Relaxed structures from a DFT study of a vacancy of Si next to interstitial F in Si (Fd-3m)

They can include metastable forms and reference structures, such as a clean host or a free molecule. Learned potentials proposed many of the starting structures, and made any amorphous part.

A periodic cell (FSi255, charge -1), relaxed in HSE06:
256
Lattice="-10.8781 10.8781 10.8781 10.8781 -10.8781 10.8781 10.8781 10.8781 -10.8781" pbc="T T T"
Si 10.889 8.168 -8.164
Si 9.535 6.817 -6.799
Si 8.156 8.171 -5.451
Si 5.448 5.476 -5.421
Si 9.529 4.084 -4.074
Si 14.963 4.094 -4.064
Si 6.807 6.823 -4.069
Si 12.242 6.788 -4.095
Si 9.51 9.525 -4.098
Si 6.792 12.237 -4.089
Si 4.081 14.951 -4.074
Si 4.112 4.172 -3.986
Si 10.856 8.136 -2.764
Si 5.448 2.737 -2.682
Si 8.155 5.438 -2.72
Si 2.71 5.493 -2.665
Si 13.599 5.464 -2.695
Si 5.438 8.173 -2.709
Si 2.714 10.878 -2.712
Si 8.152 10.881 -2.734
Si 5.445 13.594 -2.714
Si 2.719 16.302 -2.71
Si 4.075 1.36 -1.352
Si 12.242 4.064 -1.37
Si 9.516 6.79 -1.369
Si 6.805 9.524 -1.356
Si 12.189 9.492 -1.413
Si 4.082 12.235 -1.354
Si 9.509 12.237 -1.379
Si 1.356 14.945 -1.352
Si 4.082 17.67 -1.357
Si 9.535 1.359 -1.341
Si 6.807 4.089 -1.335
Si 4.08 6.836 -1.323
Si 10.87 10.865 -0.054
Si 10.89 -0.005 0.01
Si 2.711 2.726 0.002
Si 8.157 2.708 0.012
Si 13.608 2.715 -0.005
Si 5.438 5.45 0.015
Si 10.857 5.396 -0.021
Si 2.713 8.184 0.026
Si 8.165 8.155 -0.003
Si 13.499 8.202 0.043
Si 5.448 10.884 0.008
Si 2.719 13.59 0.007
Si 2.718 19.031 -0.001
Si 12.188 6.749 1.336
Si 9.544 9.5 1.344
Si 6.792 1.348 1.364
Si 1.348 1.369 1.361
Si 12.248 1.358 1.361
Si 17.677 1.363 1.35
Si 4.074 4.082 1.363
Si 9.51 4.061 1.366
Si 14.95 4.085 1.361
Si 1.347 6.803 1.359
Si 6.805 6.802 1.366
Si 4.084 9.536 1.377
Si 1.352 12.231 1.36
Si 6.821 12.234 1.365
Si 4.088 14.949 1.362
Si 1.359 17.669 1.358
Si 10.877 -2.726 2.724
Si 2.72 0.001 2.715
Si 8.158 -0.008 2.723
Si 13.598 -0.004 2.721
Si 19.035 0.004 2.712
Si -0.023 2.743 2.713
Si 5.431 2.713 2.719
Si 10.883 2.712 2.724
Si 16.314 2.72 2.714
Si 2.713 5.446 2.719
Si 8.15 5.423 2.723
Si 13.588 5.442 2.719
Si 10.868 8.103 2.712
Si -0.019 8.163 2.716
Si 5.448 8.167 2.725
Si 2.718 10.891 2.732
Si 8.195 10.866 2.708
Si -0.01 13.592 2.716
Si 5.456 13.594 2.723
Si -2.697 16.348 2.717
Si 2.724 16.31 2.718
Si 14.953 -4.071 4.08
Si 1.369 -1.359 4.078
Si 6.799 -1.37 4.082
Si 12.226 -1.359 4.089
Si 17.67 -1.356 4.068
Si -1.36 1.362 4.073
Si 4.074 1.356 4.08
Si 9.519 1.354 4.08
Si 14.953 1.36 4.077
Si 1.351 4.087 4.076
Si 6.791 4.068 4.079
Si 12.239 4.077 4.082
Si 17.675 4.078 4.075
Si -1.385 6.809 4.077
Si 4.082 6.805 4.076
Si 9.505 6.776 4.08
Si 14.959 6.79 4.09
Si 1.352 9.519 4.073
Si 6.821 9.524 4.076
Si -1.376 12.234 4.076
Si 4.087 12.248 4.089
Si 1.359 14.948 4.072
Si -4.037 15.017 4.106
Si 2.73 -2.725 5.434
Si 13.589 -2.718 5.446
Si 0.005 0.004 5.431
Si 5.436 -0.006 5.439
Si 16.31 0 5.434
Si -2.719 2.719 5.433
Si 2.715 2.725 5.434
Si 8.16 2.713 5.438
Si 13.593 2.715 5.445
Si -0.014 5.449 5.431
Si 5.444 5.445 5.434
Si 10.878 5.435 5.445
Si 16.317 5.426 5.434
Si 13.582 8.127 5.43
Si -2.758 8.17 5.421
Si 2.719 8.165 5.432
Si 8.183 8.164 5.437
Si -0.01 10.875 5.433
Si 5.455 10.881 5.436
Si -2.708 13.608 5.45
Si 2.723 13.607 5.449
Si 0.006 16.312 5.429
Si 8.153 -2.729 5.45
Si 10.856 -0.007 5.462
Si -5.378 10.895 5.523
Si 9.626 9.533 6.712
Si 6.786 -4.07 6.822
Si 12.225 -4.085 6.797
Si 4.073 -1.358 6.804
Si 9.477 -1.356 6.835
Si 14.952 -1.357 6.802
Si 1.361 1.362 6.796
Si 6.799 1.356 6.796
Si 12.229 1.357 6.806
Si -1.36 4.08 6.795
Si 4.081 4.085 6.791
Si 9.518 4.075 6.8
Si -4.086 6.793 6.795
Si 1.356 6.806 6.787
Si 6.811 6.806 6.794
Si 12.243 6.787 6.813
Si -1.378 9.516 6.79
Si 4.087 9.52 6.791
Si 1.359 12.23 6.79
Si 6.834 12.24 6.782
Si -4.038 12.264 6.859
Si 5.441 2.717 8.142
Si 2.719 5.448 8.144
Si 8.22 10.87 8.104
Si 8.158 -5.441 8.156
Si 5.419 -2.703 8.192
Si 10.856 -2.724 8.165
Si 2.71 -0.001 8.161
Si 8.09 -0.008 8.217
Si 0.001 2.724 8.155
Si 10.865 2.711 8.168
Si -2.72 5.439 8.156
Si 8.158 5.437 8.159
Si -5.447 8.155 8.152
Si -0.008 8.157 8.151
Si 5.446 8.16 8.152
Si 10.886 8.157 8.151
Si -8.152 10.878 8.157
Si -2.697 10.876 8.19
Si 2.724 10.876 8.152
Si 0.006 13.588 8.154
Si 5.459 13.602 8.15
Si 6.786 -6.775 9.528
Si 12.225 -6.8 9.513
Si 9.481 -4.063 9.534
Si 12.225 -1.361 9.522
Si 4.084 1.371 9.505
Si 9.493 1.357 9.529
Si -4.066 4.074 9.526
Si 1.366 4.091 9.507
Si 6.792 4.076 9.513
Si -1.357 6.792 9.521
Si 4.081 6.801 9.511
Si 9.52 6.801 9.512
Si -9.516 9.519 9.516
Si -4.083 9.51 9.52
Si 1.359 9.517 9.51
Si 6.833 9.523 9.482
Si 4.092 12.237 9.505
Si 4.045 -4.025 9.572
Si 6.675 -1.316 9.626
Si 2.71 2.71 10.845
Si 10.877 -10.873 10.872
Si 8.153 -8.147 10.869
Si 5.419 -5.405 10.895
Si 10.856 -5.432 10.874
Si 8.097 -2.7 10.897
Si 10.859 -0.004 10.882
Si -2.694 2.717 10.885
Si 8.121 2.702 10.89
Si -5.431 5.432 10.879
Si 0.008 5.43 10.878
Si 5.432 5.433 10.875
Si 10.87 5.431 10.877
Si -2.718 8.15 10.878
Si 2.718 8.157 10.872
Si 8.16 8.159 10.87
Si -5.443 10.87 10.88
Si 5.458 10.875 10.855
Si 5.201 -0.017 11.043
Si 1.609 1.076 12.117
Si 9.476 -6.761 12.242
Si 9.487 -1.355 12.243
Si 6.736 1.343 12.245
Si 4.066 4.071 12.23
Si 9.501 4.07 12.235
Si -4.043 6.761 12.243
Si 1.362 6.796 12.239
Si 6.795 6.801 12.23
Si -6.794 9.503 12.241
Si -1.359 9.512 12.24
Si 4.084 9.521 12.223
Si 9.519 9.52 12.232
Si 6.673 -3.968 12.281
Si -1.248 3.988 12.254
Si 3.434 -1.096 12.489
Si 0.2 2.533 13.518
Si 8.088 -5.379 13.59
Si 5.196 -2.548 13.578
Si 8.121 0.005 13.602
Si 5.501 2.803 13.614
Si -2.656 5.381 13.589
Si 2.726 5.437 13.598
Si -5.419 8.134 13.594
Si 5.434 8.161 13.589
F 3.223 0.742 14.335
Si 1.601 -1.476 14.679
Si 6.734 -1.352 14.939
Si -1.261 1.317 14.916
Si 1.389 4.035 14.934
Si -4.044 4.062 14.96
Si -6.786 6.785 14.957
Si -1.355 6.786 14.964
Si 4.281 1.611 15.208
Si 0.195 -0.083 16.136
Si -2.656 2.685 16.282
Si -5.419 5.431 16.321
Si 0.014 5.408 16.295
Si 2.754 2.845 16.443
Si 1.388 1.336 17.634
Si 4.065 -1.368 17.668
Si -1.352 4.071 17.669
Si 0.014 2.698 19.007
Si -1.355 1.367 20.384

A periodic cell (FSi255, charge -1, net moment 2 μB), relaxed in HSE06:
256
Lattice="-10.8781 10.8781 10.8781 10.8781 -10.8781 10.8781 10.8781 10.8781 -10.8781" pbc="T T T"
Si 10.888 8.169 -8.161
Si 9.534 6.815 -6.798
Si 10.885 5.442 -5.442
Si 5.448 5.458 -5.43
Si 8.161 8.166 -5.442
Si 9.531 4.086 -4.072
Si 6.805 6.812 -4.072
Si 12.241 6.797 -4.082
Si 9.516 9.522 -4.082
Si 6.79 12.238 -4.087
Si 4.079 14.962 -4.08
Si 4.097 4.124 -4.034
Si 5.448 2.729 -2.7
Si 10.885 2.717 -2.716
Si 16.319 2.72 -2.72
Si 8.16 5.441 -2.717
Si 13.6 5.429 -2.73
Si 2.716 5.464 -2.694
Si 5.435 8.166 -2.716
Si 10.874 8.156 -2.727
Si 8.148 10.881 -2.729
Si 5.438 13.6 -2.72
Si 4.078 1.359 -1.358
Si 14.958 1.36 -1.36
Si 12.24 4.077 -1.361
Si 9.517 6.799 -1.36
Si 14.945 6.791 -1.368
Si 6.795 9.522 -1.361
Si 12.225 9.507 -1.364
Si 4.079 12.239 -1.36
Si 9.51 12.227 -1.367
Si 9.534 1.36 -1.343
Si 6.805 4.086 -1.346
Si 4.079 6.815 -1.344
Si 10.888 -0.003 0.011
Si 2.716 2.719 -0.001
Si 8.161 2.716 0.008
Si 13.601 2.721 0.002
Si 5.435 5.442 0.008
Si 10.874 5.431 -0.003
Si 13.588 8.145 -0.013
Si 2.716 8.168 0.01
Si 8.15 8.155 -0.003
Si 5.439 10.882 0.002
Si 10.864 10.87 -0.012
Si 2.718 13.6 -0.003
Si 12.225 6.794 1.349
Si 9.513 9.506 1.348
Si 1.356 1.359 1.359
Si 6.796 1.356 1.361
Si 12.242 1.361 1.365
Si 17.676 1.362 1.358
Si 4.075 4.077 1.361
Si 9.516 4.077 1.363
Si 14.956 4.085 1.362
Si 1.356 6.798 1.36
Si 6.795 6.797 1.363
Si 4.08 9.523 1.365
Si 1.358 12.237 1.357
Si 6.804 12.237 1.362
Si 4.08 14.957 1.358
Si 1.359 17.676 1.356
Si 2.72 0.001 2.719
Si 8.158 -0.003 2.721
Si 13.598 -0.001 2.721
Si 19.036 0.002 2.717
Si -0.004 2.722 2.718
Si 5.433 2.714 2.72
Si 10.879 2.721 2.724
Si 16.316 2.723 2.719
Si 2.716 5.439 2.721
Si 8.148 5.429 2.722
Si 13.593 5.449 2.716
Si 10.864 8.146 2.712
Si -0.006 8.158 2.72
Si 5.439 8.16 2.724
Si 2.718 10.879 2.721
Si 8.167 10.875 2.716
Si -0.001 13.598 2.717
Si 5.441 13.597 2.718
Si -2.694 16.343 2.717
Si 2.721 16.317 2.717
Si 4.08 -4.08 4.08
Si 14.956 -4.078 4.079
Si 1.364 -1.355 4.081
Si 6.798 -1.362 4.081
Si 12.234 -1.361 4.079
Si 17.675 -1.358 4.076
Si -1.361 1.361 4.08
Si 4.076 1.357 4.082
Si 9.517 1.36 4.081
Si 14.954 1.362 4.077
Si -4.081 4.084 4.08
Si 1.357 4.079 4.081
Si 6.79 4.071 4.08
Si 12.239 4.085 4.079
Si -1.366 6.798 4.08
Si 4.079 6.798 4.081
Si 9.509 6.791 4.068
Si 1.358 9.515 4.079
Si 6.804 9.52 4.079
Si -1.359 12.238 4.079
Si 4.081 12.235 4.077
Si -4.033 15.004 4.098
Si 1.361 14.956 4.076
Si 5.441 -5.44 5.439
Si 2.723 -2.718 5.44
Si 8.157 -2.723 5.441
Si 13.594 -2.72 5.439
Si 0.001 0.004 5.44
Si 5.438 -0.001 5.442
Si 10.874 -0.001 5.442
Si 16.311 0.001 5.434
Si -2.721 2.722 5.439
Si 2.718 2.719 5.442
Si 8.157 2.72 5.442
Si 13.596 2.723 5.439
Si -0.004 5.438 5.441
Si 5.438 5.438 5.442
Si 10.88 5.45 5.436
Si -2.733 8.161 5.43
Si 2.718 8.155 5.442
Si 8.169 8.161 5.436
Si -0.001 10.875 5.439
Si 5.441 10.877 5.439
Si -2.701 13.607 5.449
Si 2.72 13.592 5.434
Si -5.373 10.889 5.506
Si 6.794 -4.076 6.805
Si 12.232 -4.083 6.796
Si 4.078 -1.358 6.805
Si 9.511 -1.359 6.803
Si 14.953 -1.359 6.797
Si 1.361 1.359 6.805
Si 6.797 1.36 6.804
Si 12.235 1.362 6.798
Si -1.357 4.075 6.805
Si 4.079 4.078 6.804
Si 9.521 4.085 6.795
Si -4.084 6.797 6.795
Si 1.36 6.792 6.803
Si 6.804 6.802 6.795
Si 12.252 6.824 6.775
Si -1.364 9.513 6.796
Si 4.08 9.516 6.798
Si 9.542 9.533 6.775
Si 1.36 12.234 6.797
Si 6.802 12.238 6.798
Si -4.033 12.256 6.846
Si 4.079 14.949 6.791
Si 13.592 5.448 8.147
Si -5.449 8.161 8.146
Si 10.882 8.163 8.144
Si 8.167 10.873 8.147
Si 8.158 -5.44 8.158
Si 5.435 -2.716 8.17
Si 10.873 -2.722 8.158
Si 2.715 -0.003 8.168
Si 8.147 -0.005 8.168
Si 13.594 0.002 8.159
Si 0.002 2.716 8.17
Si 5.43 2.711 8.166
Si 10.874 2.721 8.158
Si -2.721 5.439 8.158
Si 2.714 5.427 8.168
Si 8.157 5.438 8.158
Si -0.003 8.153 8.158
Si 5.44 8.155 8.158
Si -2.694 10.875 8.185
Si 2.721 10.876 8.159
Si 6.794 -6.793 9.522
Si 12.232 -6.802 9.515
Si 9.509 -4.076 9.522
Si 12.234 -1.36 9.518
Si 6.775 -1.345 9.543
Si 4.073 1.355 9.535
Si 9.513 1.36 9.517
Si -4.074 4.075 9.522
Si 1.374 4.055 9.544
Si 6.794 4.075 9.517
Si 12.238 4.083 9.512
Si -6.799 6.798 9.513
Si -1.357 6.79 9.522
Si 4.079 6.793 9.518
Si 9.522 6.803 9.51
Si -4.083 9.513 9.515
Si 1.359 9.515 9.518
Si 6.802 9.519 9.512
Si 8.157 -8.157 10.875
Si 5.435 -5.428 10.881
Si 10.872 -5.44 10.876
Si 8.144 -2.715 10.883
Si 5.378 -0.028 10.923
Si 10.872 0 10.878
Si -2.709 2.716 10.881
Si 2.69 2.657 10.924
Si 8.145 2.71 10.881
Si -5.438 5.438 10.875
Si 0.004 5.424 10.883
Si 5.429 5.426 10.881
Si 10.875 5.439 10.873
Si -8.159 8.158 10.873
Si -2.721 8.153 10.876
Si 2.719 8.153 10.878
Si 8.157 8.156 10.873
Si -5.44 10.875 10.878
Si 5.441 10.877 10.875
Si 9.511 -6.795 12.239
Si 9.511 -1.359 12.239
Si 6.78 1.349 12.241
Si 4.067 4.061 12.241
Si 9.514 4.076 12.233
Si -4.076 6.792 12.239
Si 1.36 6.792 12.239
Si 6.795 6.795 12.233
Si -6.8 9.515 12.237
Si -1.361 9.515 12.238
Si 4.078 9.517 12.235
Si 9.517 9.518 12.235
Si 6.775 -4.055 12.253
Si 3.945 -1.341 12.258
Si 1.38 1.222 12.262
Si -1.336 4.056 12.253
Si 8.147 -5.43 13.593
Si 5.378 -2.675 13.57
Si 8.153 0.003 13.601
Si 0.044 2.658 13.57
Si 5.505 2.787 13.609
Si -2.711 5.428 13.593
Si 2.722 5.433 13.601
Si -5.437 8.156 13.597
Si -0.001 8.153 13.598
Si 5.439 8.158 13.595
F 3.332 0.603 14.2
Si 1.381 -1.336 14.819
Si 6.78 -1.357 14.947
Si 1.362 4.061 14.946
Si 4.073 -4.063 14.953
Si -1.344 1.355 14.953
Si -4.076 4.078 14.958
Si -1.361 6.793 14.958
Si 4.26 1.539 15.137
Si 5.43 -5.432 16.309
Si 2.69 -2.673 16.255
Si 0.044 -0.029 16.255
Si -2.713 2.711 16.309
Si 0.002 5.426 16.308
Si 2.729 2.784 16.382
Si 4.067 -1.357 17.658
Si 1.362 1.348 17.658
Si -1.362 4.075 17.673
Si 2.722 0.003 19.031
Si 0.002 2.71 19.024
Si 1.36 -1.359 20.39
Si -1.361 1.36 20.391
Si -0.001 0 21.751

A periodic cell (FSi255, charge +1), relaxed in DD-r2SCAN (8.5% exact exchange):
256
Lattice="-10.8755 10.8755 10.8755 10.8755 -10.8755 10.8755 10.8755 10.8755 -10.8755" pbc="T T T"
Si 10.872 10.877 -10.873
Si 9.515 9.514 -9.515
Si 10.874 8.156 -8.156
Si 8.157 10.872 -8.153
Si 9.514 6.798 -6.798
Si 6.796 9.514 -6.794
Si 12.233 9.516 -6.797
Si 9.515 12.232 -6.794
Si 6.796 14.939 -6.794
Si 5.433 5.438 -5.434
Si 10.874 5.44 -5.44
Si 8.154 8.154 -5.436
Si 5.437 10.872 -5.433
Si 8.159 13.588 -5.431
Si 4.075 4.077 -4.074
Si 9.519 4.088 -4.07
Si 6.792 6.798 -4.076
Si 12.23 6.798 -4.085
Si 4.075 9.514 -4.074
Si 9.511 9.517 -4.079
Si 6.796 12.232 -4.075
Si 5.434 2.735 -2.699
Si 10.872 2.716 -2.717
Si 2.713 5.438 -2.713
Si 8.149 5.44 -2.716
Si 13.58 5.424 -2.735
Si 10.866 8.15 -2.724
Si 5.434 8.156 -2.716
Si 2.717 10.877 -2.718
Si 8.156 10.873 -2.714
Si 5.441 13.604 -2.727
Si 2.725 16.32 -2.723
Si 4.075 1.36 -1.356
Si 1.352 4.081 -1.353
Si 12.229 4.073 -1.36
Si 17.674 4.065 -1.369
Si 4.075 6.797 -1.356
Si 9.505 6.798 -1.36
Si 14.939 6.784 -1.39
Si 1.357 9.517 -1.355
Si 6.793 9.516 -1.357
Si 12.221 9.517 -1.368
Si 4.076 12.242 -1.365
Si 1.361 14.956 -1.362
Si 9.52 1.363 -1.345
Si 6.795 4.088 -1.345
Si 5.433 0 0.004
Si 10.874 -0.007 0.007
Si 16.313 -0.006 0.004
Si 2.713 2.72 0.004
Si 8.149 2.718 0.007
Si 13.58 2.698 -0.009
Si 19.024 2.721 0.008
Si -0.009 5.445 0.011
Si 5.433 5.443 0.009
Si 10.854 5.424 -0.009
Si 16.267 5.41 -0.024
Si 13.566 8.111 -0.024
Si 2.717 8.157 0.002
Si 8.15 8.157 0.004
Si -0.004 10.874 0.002
Si 5.436 10.88 -0.002
Si 10.877 10.868 0.008
Si 2.718 13.596 -0.001
Si 8.157 13.591 0.003
Si 0.001 16.313 -0.001
Si 5.438 16.311 0.003
Si 2.716 19.032 0.003
Si 14.939 4.044 1.35
Si 12.199 6.783 1.35
Si 4.074 -1.358 1.362
Si 9.514 -1.364 1.364
Si 14.956 -1.363 1.366
Si 12.23 1.349 1.365
Si 1.349 1.366 1.361
Si 6.792 1.357 1.364
Si 17.672 1.353 1.363
Si 4.075 4.077 1.363
Si 9.505 4.074 1.365
Si 1.36 6.799 1.365
Si 6.793 6.8 1.366
Si -1.359 9.52 1.376
Si 4.076 9.517 1.359
Si 9.509 9.516 1.363
Si 1.358 12.235 1.361
Si 6.795 12.235 1.361
Si -1.36 14.953 1.361
Si 4.077 14.953 1.361
Si 1.358 17.672 1.361
Si 5.438 -2.718 2.72
Si 10.874 -2.722 2.722
Si 16.314 -2.722 2.724
Si 2.712 0.004 2.722
Si 8.154 -0.002 2.72
Si 13.593 -0.005 2.724
Si -0.013 2.728 2.727
Si 5.434 2.718 2.722
Si 10.866 2.71 2.716
Si 16.31 2.709 2.72
Si 2.717 5.436 2.723
Si 8.151 5.437 2.724
Si 13.565 5.409 2.677
Si 0.004 8.159 2.726
Si 5.434 8.158 2.724
Si 10.865 8.154 2.72
Si -2.672 10.923 2.735
Si 2.719 10.876 2.719
Si 8.152 10.876 2.723
Si 0.016 13.611 2.72
Si 5.437 13.594 2.72
Si -2.719 16.314 2.719
Si 2.724 16.319 2.719
Si 4.081 -4.075 4.079
Si 9.515 -4.081 4.081
Si 14.949 -4.08 4.084
Si 6.796 -1.36 4.08
Si 12.233 -1.363 4.082
Si 4.075 1.359 4.081
Si 9.511 1.355 4.083
Si 14.953 1.353 4.082
Si 1.357 4.078 4.083
Si 6.793 4.077 4.082
Si 12.221 4.065 4.084
Si 14.875 6.719 4.066
Si -1.359 6.81 4.087
Si 4.076 6.793 4.084
Si 9.509 6.797 4.082
Si 1.363 9.518 4.084
Si 6.795 9.515 4.082
Si 12.22 9.515 4.081
Si 4.078 12.233 4.078
Si 9.513 12.235 4.082
Si -1.327 12.268 4.101
Si -4.077 14.958 4.084
Si 1.369 14.964 4.081
Si 6.797 14.952 4.079
Si -3.954 9.64 4.205
Si 5.438 -5.438 5.436
Si 10.872 -5.439 5.443
Si 2.718 -2.718 5.436
Si 8.157 -2.719 5.438
Si 13.588 -2.72 5.446
Si 0.001 -0.003 5.442
Si 5.437 0.001 5.438
Si 10.876 0 5.439
Si 2.717 2.716 5.443
Si 8.156 2.72 5.439
Si 13.598 2.721 5.435
Si -0.004 5.435 5.441
Si 5.436 5.431 5.446
Si 10.877 5.442 5.435
Si 2.719 8.152 5.442
Si 8.152 8.157 5.443
Si 0.015 10.882 5.448
Si 5.434 10.873 5.439
Si 10.868 10.879 5.445
Si -2.713 13.61 5.448
Si 2.721 13.593 5.435
Si -2.672 8.169 5.489
Si -5.426 10.922 5.488
Si 9.513 -6.797 6.803
Si 6.796 -4.079 6.794
Si 12.225 -4.081 6.808
Si 4.077 -1.36 6.794
Si 9.515 -1.36 6.798
Si 1.36 1.357 6.803
Si 6.796 1.359 6.798
Si 12.235 1.361 6.798
Si -1.36 4.076 6.801
Si 4.076 4.069 6.808
Si 9.517 4.079 6.798
Si 14.953 4.095 6.781
Si -4.075 6.81 6.802
Si 1.358 6.794 6.801
Si 6.795 6.794 6.801
Si 12.251 6.797 6.781
Si -6.785 9.52 6.802
Si -1.327 9.535 6.834
Si 4.078 9.511 6.799
Si 9.513 9.516 6.801
Si 1.369 12.239 6.805
Si 6.797 12.23 6.796
Si -4.061 12.267 6.834
Si 4.079 14.949 6.791
Si 10.884 8.16 8.149
Si 10.871 -8.155 8.163
Si 8.149 -5.434 8.163
Si 5.434 -2.722 8.151
Si 10.863 -2.715 8.17
Si 2.723 -0.007 8.163
Si 8.159 0.003 8.154
Si 0.002 2.715 8.163
Si 5.441 2.707 8.17
Si 10.877 2.721 8.157
Si -2.721 5.435 8.157
Si 2.718 5.432 8.162
Si 8.157 5.437 8.158
Si -5.436 8.159 8.166
Si 0.016 8.153 8.177
Si 5.437 8.154 8.16
Si -8.159 10.874 8.157
Si -2.713 10.882 8.176
Si 2.721 10.869 8.159
Si 8.153 10.876 8.162
Si 5.43 13.586 8.152
Si 9.513 -9.514 9.521
Si 9.496 -4.079 9.537
Si 6.795 -1.36 9.506
Si 4.077 1.339 9.537
Si -1.358 1.357 9.521
Si 9.516 1.359 9.518
Si -4.078 4.078 9.518
Si 1.361 4.071 9.523
Si 6.798 4.076 9.52
Si -6.796 6.799 9.521
Si -1.36 6.794 9.519
Si 4.077 6.795 9.519
Si 9.522 6.795 9.511
Si -9.517 9.517 9.518
Si -4.077 9.518 9.525
Si 1.369 9.515 9.53
Si 6.797 9.513 9.518
Si 4.079 12.225 9.516
Si 8.122 -2.698 10.906
Si 5.458 -0.035 10.906
Si 2.725 2.711 10.887
Si 8.155 2.716 10.877
Si 0.001 5.432 10.879
Si 5.438 5.436 10.878
Si -2.719 8.152 10.88
Si 2.724 8.153 10.885
Si 8.16 8.155 10.873
Si 9.496 -6.781 12.238
Si 6.781 -4.157 12.16
Si 4 -1.377 12.162
Si 1.375 1.34 12.238
Si -1.353 4.069 12.237
Si 4.079 4.079 12.241
Si -4.078 6.793 12.238
Si 1.358 6.795 12.238
Si 6.798 6.796 12.235
Si 6.801 1.36 12.252
Si 8.122 -5.412 13.619
Si 2.744 -0.035 13.619
Si 0.009 2.707 13.602
Si 5.44 2.724 13.601
Si -2.715 5.432 13.597
Si 2.716 5.436 13.599
F 5.977 -2.183 14.134
Si 4.091 1.36 14.962
Si 1.359 4.076 14.959
Si 5.458 -5.411 16.282
Si 2.744 -2.698 16.283
Si -2.722 2.72 16.317
Si 2.716 2.715 16.316
Si 1.357 1.36 17.677
